Relaxed structures: R-3m PdCoO2(01-12) on Pnma LaYO3(001)

3 cells of PdCoO2(01-12) on 1 of LaYO3(001), with [01-1-1] along [100]; the film is strained by +0.4% and −0.9% in the plane and +0.4% along its normal. The learned potential PET-MAD placed the film on the substrate, for up to three pairs of terminations. DFT then relaxed up to 6 Å on each side of the interface, with the rest of the substrate held and the rest of the film rigid, and the same atoms of each slab alone.

The interface (15 Co, 14 La, 72 O, 15 Pd and 14 Y atoms), relaxed in r2SCAN+rVV10:
130
Lattice="6.0746 0 0 0 8.4871 0 0 0 44.8" pbc="T T F"
O 2.26 0.183 6.902
O 2.263 4.059 6.905
O 0.551 6.366 7.313
La 2.94 6.367 7.428
La 3.257 2.121 7.608
Y 0.226 4.265 7.764
Y 0.224 8.466 7.764
O 5.654 2.121 7.905
O 4.309 4.893 8.802
O 4.305 7.842 8.795
O 1.014 4.527 9.721
O 1.011 8.207 9.721
O 2.721 2.122 9.847
La 5.748 6.364 10.483
Y 3.072 4.263 10.579
Y 3.071 8.466 10.579
La 0.363 2.122 10.758
O 3.391 6.366 11.363
O 4.896 0.587 11.737
O 4.896 3.657 11.737
O 1.859 0.587 12.418
O 1.859 3.657 12.418
O 0.364 6.365 12.781
Y 0 0 13.544
La 3.339 2.122 13.451
Y 0 4.244 13.544
La 2.735 6.365 13.637
O 5.711 2.122 14.308
O 4.215 4.83 14.671
O 4.215 7.901 14.671
O 1.178 4.83 15.352
O 1.178 7.901 15.352
O 2.674 2.122 15.714
La 5.772 6.365 16.385
Y 3.037 0 16.478
Y 3.037 4.244 16.478
La 0.302 2.122 16.571
O 3.401 6.365 17.242
O 4.896 0.587 17.604
O 4.896 3.657 17.604
O 1.859 0.587 18.286
O 1.859 3.657 18.286
O 0.364 6.365 18.648
La 3.339 2.122 19.319
Y 0 0 19.412
Y 0 4.244 19.412
La 2.735 6.365 19.505
O 5.711 2.122 20.176
O 4.215 4.83 20.538
O 4.215 7.901 20.538
O 1.215 4.819 21.195
O 1.217 7.908 21.193
O 2.679 2.121 21.617
La 5.771 6.365 22.217
Y 3.045 0.024 22.354
La 0.282 2.123 22.427
Y 3.046 4.218 22.353
O 3.388 6.365 23.034
O 5.02 0.427 23.342
O 5.018 3.815 23.347
O 1.852 0.541 24.251
O 1.85 3.702 24.251
O 0.384 6.364 24.49
La 2.774 6.362 25.235
Y 5.959 4.296 25.261
Y 5.959 8.434 25.257
La 3.038 2.123 25.499
O 5.215 2.118 25.829
O 4.056 4.759 26.247
O 4.06 7.958 26.246
O 6.059 6.356 27.361
O 0.148 0.602 27.481
O 0.147 3.627 27.482
Co 5.183 2.114 27.867
Co 4.952 4.949 27.942
Co 4.954 7.766 27.941
Pd 2.001 0.67 28.1
Pd 2 3.558 28.102
Pd 1.837 6.357 28.098
O 3.946 0.75 28.501
O 3.945 3.477 28.502
O 3.805 6.358 28.535
O 5.537 2.114 29.772
O 5.505 4.961 29.785
O 5.505 7.753 29.785
Co 4.409 0.708 30.317
Co 4.408 3.52 30.317
Co 4.37 6.357 30.331
Pd 1.357 2.113 30.361
Pd 1.328 4.947 30.393
Pd 1.329 7.768 30.392
O 3.279 2.114 30.88
O 3.258 4.931 30.888
O 3.258 7.785 30.887
O 4.893 0.698 32.157
O 4.893 3.53 32.158
O 4.891 6.357 32.157
Pd 0.728 0.697 32.7
Co 3.766 2.114 32.701
Pd 0.728 3.526 32.7
Co 3.766 4.943 32.701
Pd 0.728 6.355 32.7
Co 3.766 7.772 32.701
O 2.641 0.699 33.239
O 2.641 3.528 33.239
O 2.641 6.357 33.239
O 4.265 2.113 34.52
O 4.265 4.942 34.52
O 4.265 7.772 34.52
Pd 0.102 2.114 35.04
Pd 0.102 4.943 35.04
Pd 0.102 7.772 35.04
Co 3.143 0.698 35.07
Co 3.143 3.527 35.07
Co 3.143 6.356 35.07
O 2.019 2.113 35.586
O 2.019 4.942 35.586
O 2.019 7.771 35.586
O 3.61 0.697 36.922
O 3.61 3.526 36.922
O 3.61 6.355 36.922
Pd 5.579 0.698 37.353
Co 2.404 2.111 37.386
Pd 5.579 3.527 37.353
Co 2.404 4.94 37.386
Pd 5.579 6.356 37.353
Co 2.404 7.769 37.386
O 1.377 0.696 37.942
O 1.377 3.525 37.942
O 1.377 6.354 37.942

The strained slab of R-3m PdCoO2(01-12) alone (15 Co, 30 O and 15 Pd atoms), relaxed in r2SCAN+rVV10:
60
Lattice="6.0746 0 0 0 8.4871 0 0 0 24" pbc="T T F"
O 0.062 0.696 6.767
O 0.062 3.525 6.767
O 0.062 6.354 6.767
Pd 1.938 0.696 7.338
Co 5.1 2.111 7.317
Pd 1.938 3.525 7.338
Co 5.1 4.94 7.317
Pd 1.938 6.354 7.338
Co 5.1 7.769 7.317
O 3.899 0.696 7.797
O 3.899 3.525 7.797
O 3.899 6.354 7.797
O 5.494 2.11 9.119
O 5.494 4.939 9.119
O 5.494 7.768 9.119
Co 4.365 0.696 9.632
Co 4.365 3.525 9.632
Co 4.365 6.354 9.632
Pd 1.329 2.11 9.656
Pd 1.329 4.939 9.656
Pd 1.329 7.768 9.656
O 3.239 2.11 10.18
O 3.239 4.939 10.18
O 3.239 7.768 10.18
O 4.864 0.695 11.464
O 4.864 3.524 11.464
O 4.864 6.353 11.464
Pd 0.701 0.693 12.001
Co 3.739 2.11 12.002
Pd 0.701 3.522 12.001
Co 3.739 4.939 12.002
Pd 0.701 6.351 12.001
Co 3.739 7.768 12.002
O 2.614 0.695 12.541
O 2.614 3.524 12.541
O 2.614 6.353 12.541
O 4.238 2.109 13.821
O 4.238 4.938 13.821
O 4.238 7.767 13.821
Pd 0.075 2.109 14.341
Pd 0.075 4.938 14.341
Pd 0.075 7.767 14.341
Co 3.116 0.694 14.371
Co 3.116 3.523 14.371
Co 3.116 6.352 14.371
O 1.992 2.109 14.887
O 1.992 4.938 14.887
O 1.992 7.767 14.887
O 3.583 0.693 16.224
O 3.583 3.522 16.224
O 3.583 6.351 16.224
Pd 5.552 0.694 16.655
Co 2.377 2.107 16.687
Pd 5.552 3.523 16.655
Co 2.377 4.936 16.687
Pd 5.552 6.352 16.655
Co 2.377 7.765 16.687
O 1.349 0.692 17.243
O 1.349 3.521 17.243
O 1.349 6.35 17.243
